Relaxed structures from a DFT study of an adlayer of Cp on Ru/Si-terminated CsCl-type RuSi(110)

They can include metastable forms and reference structures, such as a clean host or a free molecule. Learned potentials proposed many of the starting structures, and made any amorphous part.

A slab (C15H15Ru56Si56), relaxed in rev-vdW-DF2 with the first 56 atoms held:
142
Lattice="14.3579 0 0 -4.786 11.8446 0 0 0 25" pbc="T T F"
Si 3.59 0 6
Si 10.768 0 6
Ru 1.196 0.846 6
Ru 8.375 0.846 6
Si 5.982 1.692 6
Si 13.161 1.692 6
Ru 3.59 2.538 6
Ru 10.768 2.538 6
Si 1.196 3.384 6
Si 8.375 3.384 6
Ru -1.196 4.23 6
Ru 5.982 4.23 6
Si 3.59 5.076 6
Si 10.768 5.076 6
Ru 1.196 5.922 6
Ru 8.375 5.922 6
Si -1.196 6.768 6
Si 5.982 6.768 6
Ru 3.59 7.614 6
Ru 10.768 7.614 6
Si 1.197 8.46 6
Si 8.375 8.46 6
Ru -1.196 9.306 6
Ru 5.982 9.306 6
Si -3.59 10.152 6
Si 3.59 10.152 6
Ru 1.197 10.999 6
Ru 8.375 10.999 6
Si 0 0 8.072
Si 7.179 0 8.072
Ru 4.786 0.846 8.072
Ru 11.965 0.846 8.072
Si 2.393 1.692 8.072
Si 9.572 1.692 8.072
Ru 0 2.538 8.072
Ru 7.179 2.538 8.072
Si 4.786 3.384 8.072
Si 11.965 3.384 8.072
Ru 2.393 4.23 8.072
Ru 9.572 4.23 8.072
Si 0 5.076 8.072
Si 7.179 5.076 8.072
Ru -2.393 5.922 8.072
Ru 4.786 5.922 8.072
Si 2.393 6.768 8.072
Si 9.572 6.768 8.072
Ru 0 7.614 8.072
Ru 7.179 7.614 8.072
Si -2.393 8.46 8.072
Si 4.786 8.46 8.072
Ru 2.393 9.306 8.072
Ru 9.572 9.306 8.072
Si 0 10.152 8.072
Si 7.179 10.152 8.072
Ru -2.393 10.999 8.072
Ru 4.786 10.999 8.072
Si 10.787 0.015 10.144
Ru 1.21 0.857 10.069
Ru 8.325 0.888 10.111
Ru 3.613 2.522 10.091
Ru 10.769 2.513 10.081
Ru -1.237 4.249 10.085
Ru 5.997 4.232 10.129
Ru 8.381 5.942 10.111
Ru 1.182 5.985 10.086
Ru 3.644 7.562 10.129
Ru 10.789 7.577 10.12
Ru 6.028 9.229 10.142
Ru -1.166 9.265 10.108
Si 3.588 10.148 10.129
Si -3.6 10.178 10.147
Ru 8.356 11.013 10.073
Ru 1.148 11.059 10.143
Si 3.576 0.019 10.199
Si 13.167 1.686 10.176
Si 1.178 3.395 10.158
Si 8.393 3.382 10.173
Si 3.584 5.077 10.178
Si 10.774 5.072 10.184
Si 1.183 8.455 10.151
Si 8.391 8.457 10.205
Si 5.979 1.698 10.258
Si -1.181 6.741 10.278
Si 5.998 6.76 10.266
Ru 2.371 9.275 12.041
Ru 4.819 11.021 12.022
Ru 11.981 0.853 12.139
Ru -0.002 2.536 12.099
Si 4.704 3.437 12.147
Ru 2.333 4.245 12.08
Ru 9.617 4.186 12.113
Ru 9.585 9.37 12.1
Ru -2.419 10.992 12.097
Si 9.585 1.68 12.217
Si 12.02 3.39 12.233
Si 7.23 5.011 12.165
Si 2.348 6.732 12.185
Si 9.61 6.792 12.242
Si -2.434 8.522 12.168
Si -0.037 10.158 12.186
Si 7.209 10.173 12.201
Ru 4.748 0.956 12.286
Si 2.345 1.683 12.269
Ru 7.158 2.544 12.28
Ru -2.385 5.93 12.287
Ru 4.847 5.893 12.287
Ru 7.237 7.511 12.296
Ru -0.069 7.624 12.315
Si 4.728 8.557 12.342
Si 0.015 0.039 12.377
Si 2.464 11.744 12.354
Si 0.045 4.967 12.713
C 6.997 0.14 14.286
C 4.473 6.869 14.345
C 4.95 8.296 14.274
C 5.499 0.27 14.367
C 5.144 1.639 14.432
C 7.495 1.559 14.358
C 6.39 2.443 14.421
C 5.591 6.003 14.431
C -2.19 6.82 14.441
C -0.987 7.682 14.446
C 6.449 8.191 14.377
C -1.773 5.472 14.52
C 0.154 6.849 14.532
C 6.821 6.828 14.455
C -0.273 5.412 14.575
H 8.487 1.8 14.738
H 3.486 6.608 14.724
H 11.187 7.189 14.736
H 7.062 9.01 14.75
H 4.209 2.014 14.848
H -1.021 8.724 14.759
H 0.083 11.312 14.75
H 6.451 3.434 14.861
H 11.955 4.654 14.867
H 5.541 5.015 14.881
H 7.76 6.468 14.873
H 1.122 7.185 14.898
H 4.463 9.02 14.94
H 2.688 11.26 14.958
H 0.183 4.763 15.332

A slab (C15H15Ru56Si56), relaxed in rev-vdW-DF2 with the first 56 atoms held:
142
Lattice="14.3579 0 0 -4.786 11.8446 0 0 0 25" pbc="T T F"
Si 3.59 0 6
Si 10.768 0 6
Ru 1.196 0.846 6
Ru 8.375 0.846 6
Si 5.982 1.692 6
Si 13.161 1.692 6
Ru 3.59 2.538 6
Ru 10.768 2.538 6
Si 1.196 3.384 6
Si 8.375 3.384 6
Ru -1.196 4.23 6
Ru 5.982 4.23 6
Si 3.59 5.076 6
Si 10.768 5.076 6
Ru 1.196 5.922 6
Ru 8.375 5.922 6
Si -1.196 6.768 6
Si 5.982 6.768 6
Ru 3.59 7.614 6
Ru 10.768 7.614 6
Si 1.197 8.46 6
Si 8.375 8.46 6
Ru -1.196 9.306 6
Ru 5.982 9.306 6
Si -3.59 10.152 6
Si 3.59 10.152 6
Ru 1.197 10.999 6
Ru 8.375 10.999 6
Si 0 0 8.072
Si 7.179 0 8.072
Ru 4.786 0.846 8.072
Ru 11.965 0.846 8.072
Si 2.393 1.692 8.072
Si 9.572 1.692 8.072
Ru 0 2.538 8.072
Ru 7.179 2.538 8.072
Si 4.786 3.384 8.072
Si 11.965 3.384 8.072
Ru 2.393 4.23 8.072
Ru 9.572 4.23 8.072
Si 0 5.076 8.072
Si 7.179 5.076 8.072
Ru -2.393 5.922 8.072
Ru 4.786 5.922 8.072
Si 2.393 6.768 8.072
Si 9.572 6.768 8.072
Ru 0 7.614 8.072
Ru 7.179 7.614 8.072
Si -2.393 8.46 8.072
Si 4.786 8.46 8.072
Ru 2.393 9.306 8.072
Ru 9.572 9.306 8.072
Si 0 10.152 8.072
Si 7.179 10.152 8.072
Ru -2.393 10.999 8.072
Ru 4.786 10.999 8.072
Si 10.788 0.021 10.143
Ru 1.198 0.84 10.076
Ru 8.341 0.902 10.106
Ru 3.61 2.516 10.083
Ru 10.787 2.533 10.079
Si 1.197 3.362 10.143
Ru 5.986 4.231 10.134
Ru -1.229 4.277 10.117
Ru 8.364 5.935 10.11
Ru 1.169 5.968 10.102
Ru 3.624 7.562 10.124
Ru 10.764 7.579 10.087
Si 1.187 8.448 10.149
Ru 6.023 9.217 10.148
Ru -1.146 9.274 10.093
Si 3.582 10.152 10.129
Ru 8.352 11.012 10.077
Ru 1.16 11.08 10.147
Si 3.577 0.017 10.194
Si 13.164 1.687 10.184
Si 8.393 3.385 10.172
Si 3.576 5.069 10.186
Si 10.769 5.08 10.187
Si 8.386 8.452 10.189
Si -3.581 10.143 10.163
Si 5.982 1.7 10.259
Si -1.221 6.798 10.275
Si 5.988 6.756 10.267
Ru 2.352 9.296 12.04
Ru 4.818 11.025 12.018
Ru 11.97 0.858 12.138
Ru 0.008 2.537 12.098
Si 4.718 3.437 12.148
Ru 2.34 4.199 12.087
Ru 9.609 4.192 12.113
Ru 9.569 9.35 12.097
Ru -2.387 10.963 12.096
Si 9.579 1.682 12.22
Si 0.016 5.014 12.162
Si 7.232 5.011 12.163
Si 2.388 6.739 12.185
Si 9.622 6.825 12.226
Si -0.052 10.12 12.182
Si 7.206 10.17 12.207
Si 0.016 0.03 12.298
Ru 4.738 0.974 12.288
Si 2.332 1.653 12.321
Ru 7.158 2.547 12.28
Si 11.995 3.38 12.251
Ru 4.812 5.905 12.284
Ru -2.408 5.962 12.282
Ru -0.006 7.53 12.314
Ru 7.229 7.489 12.304
Si 4.722 8.568 12.337
Si 2.459 11.75 12.359
Si -2.481 8.553 12.712
C 6.995 0.155 14.29
C 4.443 6.879 14.342
C 4.935 8.302 14.269
C 5.497 0.281 14.369
C 5.138 1.65 14.433
C 7.489 1.576 14.36
C 6.382 2.456 14.422
C -1.495 5.814 14.432
C 5.553 6.002 14.43
C -0.271 6.649 14.442
C 6.432 8.183 14.374
C -2.615 6.672 14.519
C 6.791 6.816 14.453
C -0.659 8.006 14.532
C -2.155 8.101 14.578
H 8.479 1.82 14.744
H -1.488 4.765 14.726
H 3.455 6.634 14.729
H 0.078 11.321 14.74
H 4.201 2.023 14.846
H 0.695 6.255 14.754
H 7.049 8.997 14.752
H 6.439 3.449 14.86
H 5.494 5.015 14.882
H 7.723 6.449 14.881
H 10.763 6.359 14.874
H -0.009 8.8 14.896
H 4.451 9.029 14.934
H 2.688 11.277 14.961
H -2.602 8.75 15.34

A slab (C15H15Ru56Si56), relaxed in rev-vdW-DF2 with the first 56 atoms held:
142
Lattice="14.3579 0 0 -4.786 11.8446 0 0 0 25" pbc="T T F"
Si 3.59 0 6
Si 10.768 0 6
Ru 1.196 0.846 6
Ru 8.375 0.846 6
Si 5.982 1.692 6
Si 13.161 1.692 6
Ru 3.59 2.538 6
Ru 10.768 2.538 6
Si 1.196 3.384 6
Si 8.375 3.384 6
Ru -1.196 4.23 6
Ru 5.982 4.23 6
Si 3.59 5.076 6
Si 10.768 5.076 6
Ru 1.196 5.922 6
Ru 8.375 5.922 6
Si -1.196 6.768 6
Si 5.982 6.768 6
Ru 3.59 7.614 6
Ru 10.768 7.614 6
Si 1.197 8.46 6
Si 8.375 8.46 6
Ru -1.196 9.306 6
Ru 5.982 9.306 6
Si -3.59 10.152 6
Si 3.59 10.152 6
Ru 1.197 10.999 6
Ru 8.375 10.999 6
Si 0 0 8.072
Si 7.179 0 8.072
Ru 4.786 0.846 8.072
Ru 11.965 0.846 8.072
Si 2.393 1.692 8.072
Si 9.572 1.692 8.072
Ru 0 2.538 8.072
Ru 7.179 2.538 8.072
Si 4.786 3.384 8.072
Si 11.965 3.384 8.072
Ru 2.393 4.23 8.072
Ru 9.572 4.23 8.072
Si 0 5.076 8.072
Si 7.179 5.076 8.072
Ru -2.393 5.922 8.072
Ru 4.786 5.922 8.072
Si 2.393 6.768 8.072
Si 9.572 6.768 8.072
Ru 0 7.614 8.072
Ru 7.179 7.614 8.072
Si -2.393 8.46 8.072
Si 4.786 8.46 8.072
Ru 2.393 9.306 8.072
Ru 9.572 9.306 8.072
Si 0 10.152 8.072
Si 7.179 10.152 8.072
Ru -2.393 10.999 8.072
Ru 4.786 10.999 8.072
Ru 1.197 0.836 10.145
Ru 8.399 0.865 10.063
Ru 3.596 2.501 10.118
Ru -1.168 4.205 10.129
Ru 5.932 4.232 10.092
Ru 1.213 5.929 10.068
Ru 8.345 5.975 10.076
Si -1.193 6.774 10.148
Ru 3.636 7.566 10.107
Ru 10.762 7.617 10.056
Ru -1.222 9.334 10.097
Ru 6.016 9.293 10.113
Si 3.584 10.177 10.139
Ru 8.364 11.006 10.103
Ru 1.18 11.058 10.098
Si 5.974 1.691 10.191
Ru 10.835 2.495 10.166
Si 1.198 3.403 10.18
Si 8.346 3.388 10.154
Si 3.588 5.074 10.187
Si 10.753 5.087 10.152
Si 1.192 8.47 10.168
Si 8.378 8.459 10.177
Si -3.589 10.13 10.176
Si 5.991 11.837 10.206
Si 13.166 1.688 10.276
Si 6 6.742 10.265
Si -1.188 11.821 10.27
Ru 7.179 2.514 12.103
Ru 9.505 4.249 12.061
Ru 2.383 4.27 12.118
Ru -2.404 5.968 12.071
Ru -0.003 7.6 12.087
Ru 9.595 9.242 12.114
Ru 2.408 9.321 12.063
Ru 4.74 11.017 12.104
Si 9.562 1.687 12.18
Si 2.357 1.769 12.154
Si 4.832 3.406 12.23
Si -0.027 5.089 12.225
Si 9.531 6.721 12.202
Si 2.389 6.798 12.221
Si -2.341 8.476 12.237
Si 4.743 8.524 12.16
Si 7.157 10.126 12.243
Si -4.742 11.757 12.156
Si 2.355 11.826 12.237
Ru 12.068 0.738 12.301
Ru 4.706 0.863 12.297
Ru -0.004 2.509 12.29
Ru 4.825 5.924 12.281
Ru 7.13 7.642 12.284
Ru -2.381 10.993 12.289
Si 11.858 3.521 12.39
Si 0.095 10.038 12.611
Si 7.212 4.941 12.701
C 12.019 3.127 14.297
C 11.66 1.67 14.382
C -0.355 1.823 14.44
C -0.838 3.15 14.373
C 5.027 6.859 14.429
C 6.241 7.709 14.43
C -2.124 11.77 14.444
C 5.002 0.064 14.49
C 3.822 0.843 14.453
C 12.845 0.9 14.455
C 5.431 5.509 14.517
C 7.373 6.865 14.504
C -1.644 10.443 14.488
C -0.148 10.452 14.495
C 6.932 5.432 14.56
H -0.291 4.014 14.748
H 4.047 7.235 14.719
H 6.218 8.751 14.745
H 1.677 0.206 14.801
H 5.964 0.429 14.845
H 10.693 1.333 14.751
H 3.753 1.879 14.783
H -2.228 9.592 14.832
H 0.603 1.575 14.888
H 4.793 4.705 14.879
H 8.353 7.188 14.851
H 8.117 11.737 14.867
H 11.48 3.813 14.962
H 0.364 9.798 15.209
H 7.387 4.793 15.325

A slab (C15H15Ru56Si56), relaxed in rev-vdW-DF2 with the first 56 atoms held:
142
Lattice="14.3579 0 0 -4.786 11.8446 0 0 0 25" pbc="T T F"
Si 3.59 0 6
Si 10.768 0 6
Ru 1.196 0.846 6
Ru 8.375 0.846 6
Si 5.982 1.692 6
Si 13.161 1.692 6
Ru 3.59 2.538 6
Ru 10.768 2.538 6
Si 1.196 3.384 6
Si 8.375 3.384 6
Ru -1.196 4.23 6
Ru 5.982 4.23 6
Si 3.59 5.076 6
Si 10.768 5.076 6
Ru 1.196 5.922 6
Ru 8.375 5.922 6
Si -1.196 6.768 6
Si 5.982 6.768 6
Ru 3.59 7.614 6
Ru 10.768 7.614 6
Si 1.197 8.46 6
Si 8.375 8.46 6
Ru -1.196 9.306 6
Ru 5.982 9.306 6
Si -3.59 10.152 6
Si 3.59 10.152 6
Ru 1.197 10.999 6
Ru 8.375 10.999 6
Si 0 0 8.072
Si 7.179 0 8.072
Ru 4.786 0.846 8.072
Ru 11.965 0.846 8.072
Si 2.393 1.692 8.072
Si 9.572 1.692 8.072
Ru 0 2.538 8.072
Ru 7.179 2.538 8.072
Si 4.786 3.384 8.072
Si 11.965 3.384 8.072
Ru 2.393 4.23 8.072
Ru 9.572 4.23 8.072
Si 0 5.076 8.072
Si 7.179 5.076 8.072
Ru -2.393 5.922 8.072
Ru 4.786 5.922 8.072
Si 2.393 6.768 8.072
Si 9.572 6.768 8.072
Ru 0 7.614 8.072
Ru 7.179 7.614 8.072
Si -2.393 8.46 8.072
Si 4.786 8.46 8.072
Ru 2.393 9.306 8.072
Ru 9.572 9.306 8.072
Si 0 10.152 8.072
Si 7.179 10.152 8.072
Ru -2.393 10.999 8.072
Ru 4.786 10.999 8.072
Si 10.787 0.017 10.143
Ru 1.203 0.848 10.075
Ru 8.331 0.897 10.11
Ru 3.611 2.523 10.091
Ru 10.781 2.525 10.08
Si 1.192 3.372 10.149
Ru 5.992 4.235 10.133
Ru -1.228 4.263 10.11
Ru 8.375 5.941 10.107
Ru 1.168 5.968 10.102
Ru 3.623 7.561 10.121
Ru 10.78 7.588 10.113
Si 1.195 8.456 10.145
Ru 6.018 9.222 10.146
Ru -1.161 9.262 10.113
Si 3.584 10.152 10.134
Ru 8.353 11.006 10.075
Ru 1.151 11.065 10.137
Si 3.577 0.02 10.201
Si 13.167 1.681 10.186
Si 8.395 3.384 10.179
Si 3.579 5.072 10.189
Si 10.763 5.071 10.175
Si -1.201 6.772 10.245
Si 8.385 8.453 10.201
Si -3.595 10.162 10.152
Si 5.982 1.699 10.256
Si 5.99 6.759 10.263
Ru 2.353 9.286 12.044
Ru 4.819 11.027 12.025
Ru 11.977 0.854 12.137
Ru 0.011 2.53 12.102
Si 4.718 3.437 12.149
Ru 2.336 4.213 12.091
Ru 9.628 4.201 12.114
Ru 9.572 9.365 12.101
Ru -2.408 10.973 12.097
Si 9.588 1.688 12.219
Si -0.002 5.017 12.197
Si 7.241 5.015 12.16
Ru -2.385 5.952 12.244
Si 2.388 6.74 12.196
Si -0.039 10.141 12.197
Si 7.201 10.17 12.207
Si 0.019 0.029 12.349
Ru 4.747 0.958 12.285
Si 2.342 1.666 12.315
Ru 7.157 2.552 12.28
Si 12.004 3.374 12.275
Ru 4.819 5.908 12.283
Si 9.614 6.799 12.254
Ru 7.234 7.497 12.299
Ru -0.026 7.558 12.276
Si -2.424 8.491 12.253
Si 4.723 8.57 12.348
Si 2.461 11.745 12.367
C 6.993 0.157 14.296
C 4.956 8.305 14.276
C 5.495 0.289 14.374
C 7.492 1.577 14.365
C 5.142 1.659 14.434
C 6.388 2.461 14.424
C 5.566 6.003 14.431
C 4.46 6.884 14.351
C 6.454 8.18 14.374
C -1.797 6.197 14.485
C 6.808 6.812 14.45
C -0.483 6.888 14.476
H 8.483 1.819 14.745
H 0.441 6.347 14.688
H 3.469 6.641 14.733
H 4.205 2.037 14.844
H -1.867 5.142 14.763
H 7.077 8.989 14.753
H 0.073 11.335 14.752
H 6.45 3.454 14.862
H 5.502 5.014 14.877
H 7.74 6.439 14.876
C -0.712 8.214 14.941
H 4.479 9.033 14.945
C -2.735 7.162 14.99
H 2.681 11.28 14.972
H 0.072 8.945 15.129
H 10.564 6.965 15.157
C -2.089 8.38 15.223
H -2.569 9.306 15.535

A slab (C20H20Ru56Si56), relaxed in rev-vdW-DF2 with the first 56 atoms held:
152
Lattice="14.3579 0 0 -4.786 11.8446 0 0 0 25" pbc="T T F"
Si 3.59 0 6
Si 10.768 0 6
Ru 1.196 0.846 6
Ru 8.375 0.846 6
Si 5.982 1.692 6
Si 13.161 1.692 6
Ru 3.59 2.538 6
Ru 10.768 2.538 6
Si 1.196 3.384 6
Si 8.375 3.384 6
Ru -1.196 4.23 6
Ru 5.982 4.23 6
Si 3.59 5.076 6
Si 10.768 5.076 6
Ru 1.196 5.922 6
Ru 8.375 5.922 6
Si -1.196 6.768 6
Si 5.982 6.768 6
Ru 3.59 7.614 6
Ru 10.768 7.614 6
Si 1.197 8.46 6
Si 8.375 8.46 6
Ru -1.196 9.306 6
Ru 5.982 9.306 6
Si -3.59 10.152 6
Si 3.59 10.152 6
Ru 1.197 10.999 6
Ru 8.375 10.999 6
Si 0 0 8.072
Si 7.179 0 8.072
Ru 4.786 0.846 8.072
Ru 11.965 0.846 8.072
Si 2.393 1.692 8.072
Si 9.572 1.692 8.072
Ru 0 2.538 8.072
Ru 7.179 2.538 8.072
Si 4.786 3.384 8.072
Si 11.965 3.384 8.072
Ru 2.393 4.23 8.072
Ru 9.572 4.23 8.072
Si 0 5.076 8.072
Si 7.179 5.076 8.072
Ru -2.393 5.922 8.072
Ru 4.786 5.922 8.072
Si 2.393 6.768 8.072
Si 9.572 6.768 8.072
Ru 0 7.614 8.072
Ru 7.179 7.614 8.072
Si -2.393 8.46 8.072
Si 4.786 8.46 8.072
Ru 2.393 9.306 8.072
Ru 9.572 9.306 8.072
Si 0 10.152 8.072
Si 7.179 10.152 8.072
Ru -2.393 10.999 8.072
Ru 4.786 10.999 8.072
Si 3.588 0.023 10.142
Si 10.767 0.023 10.142
Ru 1.16 0.896 10.118
Ru 8.339 0.896 10.119
Ru 3.608 2.507 10.097
Ru 10.787 2.507 10.098
Ru -1.197 4.23 10.137
Ru 5.983 4.23 10.137
Ru 1.178 5.953 10.098
Ru 8.357 5.953 10.098
Ru 3.626 7.564 10.117
Ru 10.805 7.564 10.118
Si 1.198 8.438 10.141
Si 8.376 8.437 10.142
Ru -1.149 9.23 10.142
Ru 6.029 9.231 10.142
Si -3.59 10.152 10.119
Si 3.59 10.152 10.119
Ru 1.15 11.075 10.143
Ru 8.328 11.075 10.143
Si 1.203 3.384 10.159
Si 8.382 3.384 10.16
Si 3.584 5.077 10.159
Si 10.762 5.076 10.16
Si 5.982 1.699 10.264
Si 13.16 1.699 10.264
Si -1.195 6.762 10.264
Si 5.983 6.762 10.264
Ru 2.357 9.302 12.03
Ru 9.535 9.302 12.031
Ru -2.357 11.002 12.03
Ru 4.823 11.004 12.032
Ru 2.393 4.23 12.086
Ru 9.572 4.23 12.087
Si 2.373 1.697 12.204
Si 9.552 1.697 12.207
Si 4.745 3.445 12.161
Si 11.924 3.446 12.163
Si 0.041 5.015 12.162
Si 7.22 5.015 12.162
Si 2.413 6.763 12.205
Si 9.592 6.763 12.206
Si 0 10.152 12.173
Si 7.179 10.153 12.175
Ru 4.747 0.983 12.317
Ru 11.929 0.983 12.321
Ru -0.013 2.545 12.284
Ru 7.163 2.545 12.285
Ru -2.377 5.915 12.285
Ru 4.8 5.915 12.284
Ru 0.038 7.479 12.318
Ru 7.216 7.478 12.318
Si -2.456 8.557 12.365
Si 4.724 8.558 12.367
Si -4.723 11.748 12.364
Si 2.453 11.746 12.364
C 7.014 0.163 14.293
C 14.204 0.167 14.295
C -2.234 8.295 14.295
C 4.945 8.293 14.296
C 5.515 0.302 14.38
C 12.706 0.303 14.384
C 0.35 1.586 14.353
C 7.52 1.582 14.353
C 5.171 1.676 14.441
C 12.359 1.677 14.444
C -0.75 2.478 14.423
C 6.421 2.475 14.422
C -1.633 5.985 14.423
C 5.543 5.982 14.422
C -0.386 6.788 14.442
C 6.791 6.784 14.442
C -2.735 6.875 14.354
C 4.441 6.874 14.353
C -0.734 8.161 14.381
C 6.444 8.157 14.383
H 1.341 1.825 14.741
H 8.51 1.818 14.743
H 3.452 6.634 14.743
H 10.634 6.634 14.744
H -0.106 8.956 14.779
H 7.073 8.951 14.781
H 0.098 11.353 14.778
H 7.291 11.354 14.783
H 4.245 2.059 14.868
H 11.433 2.06 14.873
H -0.681 3.466 14.872
H 6.49 3.462 14.874
H -1.699 4.998 14.874
H 5.474 4.995 14.872
H 0.542 6.407 14.87
H 7.718 6.402 14.869
H -2.708 9.017 14.973
H 4.471 9.014 14.975
H -4.465 11.289 14.971
H 2.7 11.285 14.971

A slab (C20H20Ru56Si56), relaxed in rev-vdW-DF2 with the first 56 atoms held:
152
Lattice="14.3579 0 0 -4.786 11.8446 0 0 0 25" pbc="T T F"
Si 3.59 0 6
Si 10.768 0 6
Ru 1.196 0.846 6
Ru 8.375 0.846 6
Si 5.982 1.692 6
Si 13.161 1.692 6
Ru 3.59 2.538 6
Ru 10.768 2.538 6
Si 1.196 3.384 6
Si 8.375 3.384 6
Ru -1.196 4.23 6
Ru 5.982 4.23 6
Si 3.59 5.076 6
Si 10.768 5.076 6
Ru 1.196 5.922 6
Ru 8.375 5.922 6
Si -1.196 6.768 6
Si 5.982 6.768 6
Ru 3.59 7.614 6
Ru 10.768 7.614 6
Si 1.197 8.46 6
Si 8.375 8.46 6
Ru -1.196 9.306 6
Ru 5.982 9.306 6
Si -3.59 10.152 6
Si 3.59 10.152 6
Ru 1.197 10.999 6
Ru 8.375 10.999 6
Si 0 0 8.072
Si 7.179 0 8.072
Ru 4.786 0.846 8.072
Ru 11.965 0.846 8.072
Si 2.393 1.692 8.072
Si 9.572 1.692 8.072
Ru 0 2.538 8.072
Ru 7.179 2.538 8.072
Si 4.786 3.384 8.072
Si 11.965 3.384 8.072
Ru 2.393 4.23 8.072
Ru 9.572 4.23 8.072
Si 0 5.076 8.072
Si 7.179 5.076 8.072
Ru -2.393 5.922 8.072
Ru 4.786 5.922 8.072
Si 2.393 6.768 8.072
Si 9.572 6.768 8.072
Ru 0 7.614 8.072
Ru 7.179 7.614 8.072
Si -2.393 8.46 8.072
Si 4.786 8.46 8.072
Ru 2.393 9.306 8.072
Ru 9.572 9.306 8.072
Si 0 10.152 8.072
Si 7.179 10.152 8.072
Ru -2.393 10.999 8.072
Ru 4.786 10.999 8.072
Ru 8.414 0.797 10.111
Ru 1.206 0.857 10.117
Si 5.96 1.683 10.125
Ru 3.58 2.572 10.1
Si 8.374 3.389 10.141
Ru -1.183 4.176 10.086
Ru 5.942 4.299 10.119
Si 10.787 5.08 10.124
Ru 1.241 5.891 10.095
Ru 8.331 5.977 10.105
Ru 3.603 7.607 10.093
Ru 10.745 7.641 10.08
Si 1.195 8.462 10.136
Ru 5.973 9.316 10.121
Ru -1.234 9.357 10.099
Ru 1.185 11.001 10.061
Ru 8.378 10.974 10.114
Ru 10.809 2.455 10.151
Si 1.183 3.396 10.247
Si 3.593 5.086 10.223
Si -1.171 6.732 10.16
Si 5.984 6.776 10.239
Si 8.387 8.46 10.216
Si 3.572 10.155 10.18
Si -1.203 11.835 10.201
Si 13.186 1.66 10.281
Si -3.613 10.181 10.255
Si 5.993 11.835 10.254
Ru 7.121 2.514 12.019
Ru 9.603 4.271 12.022
Ru 4.808 0.845 12.104
Si 2.434 1.623 12.12
Ru 11.965 5.904 12.071
Ru 0.029 7.639 12.065
Si -2.33 8.372 12.093
Si 4.718 8.523 12.139
Ru 2.332 9.318 12.095
Si 7.26 10.113 12.142
Si 4.795 3.379 12.226
Si 11.995 3.413 12.212
Si 9.571 6.738 12.205
Si 2.357 6.77 12.225
Si 2.387 11.837 12.203
Ru 11.985 0.732 12.311
Si 9.484 1.812 12.321
Ru 0.043 2.581 12.307
Ru 2.426 4.178 12.26
Ru 4.756 6.037 12.268
Ru 7.125 7.653 12.27
Ru 9.657 9.242 12.279
Si -0.004 10.167 12.259
Ru -2.431 10.972 12.284
Ru 4.8 10.974 12.268
Si 7.259 4.951 12.406
Si -0.082 5.215 12.603
Si -0.026 0.071 12.774
C 9.134 0.114 14.327
C 9.626 1.53 14.25
C 6.99 5.295 14.309
C 11.116 1.41 14.37
C 2.209 3.472 14.432
C 1.797 4.825 14.442
C 5.49 5.407 14.372
C 7.467 6.722 14.358
C 5.118 6.772 14.429
C 6.351 7.59 14.419
C 10.623 9.045 14.38
C -2.525 9.899 14.381
C 5.454 11.079 14.42
C 11.478 0.046 14.453
C 0.997 2.631 14.462
C -0.135 3.468 14.505
C 0.3 4.9 14.478
C 9.486 9.885 14.474
C -2.925 11.248 14.496
C -4.434 11.327 14.588
H 8.456 6.978 14.737
H 10.661 7.997 14.677
H -1.541 9.517 14.652
H 3.349 11.713 14.686
H 1.011 1.62 14.846
H 11.711 2.224 14.771
H 3.178 3.103 14.765
H 4.875 4.593 14.754
H 2.424 5.655 14.766
H 4.174 7.149 14.824
H 6.388 8.591 14.842
H 2.52 0.176 14.892
H 9.13 2.27 14.89
H -1.102 3.172 14.899
H 8.53 9.541 14.87
H 5.382 10.093 14.872
H 7.599 11.536 14.934
H 7.462 4.593 15.008
H -0.159 5.588 15.197
H 14.322 0.012 15.474
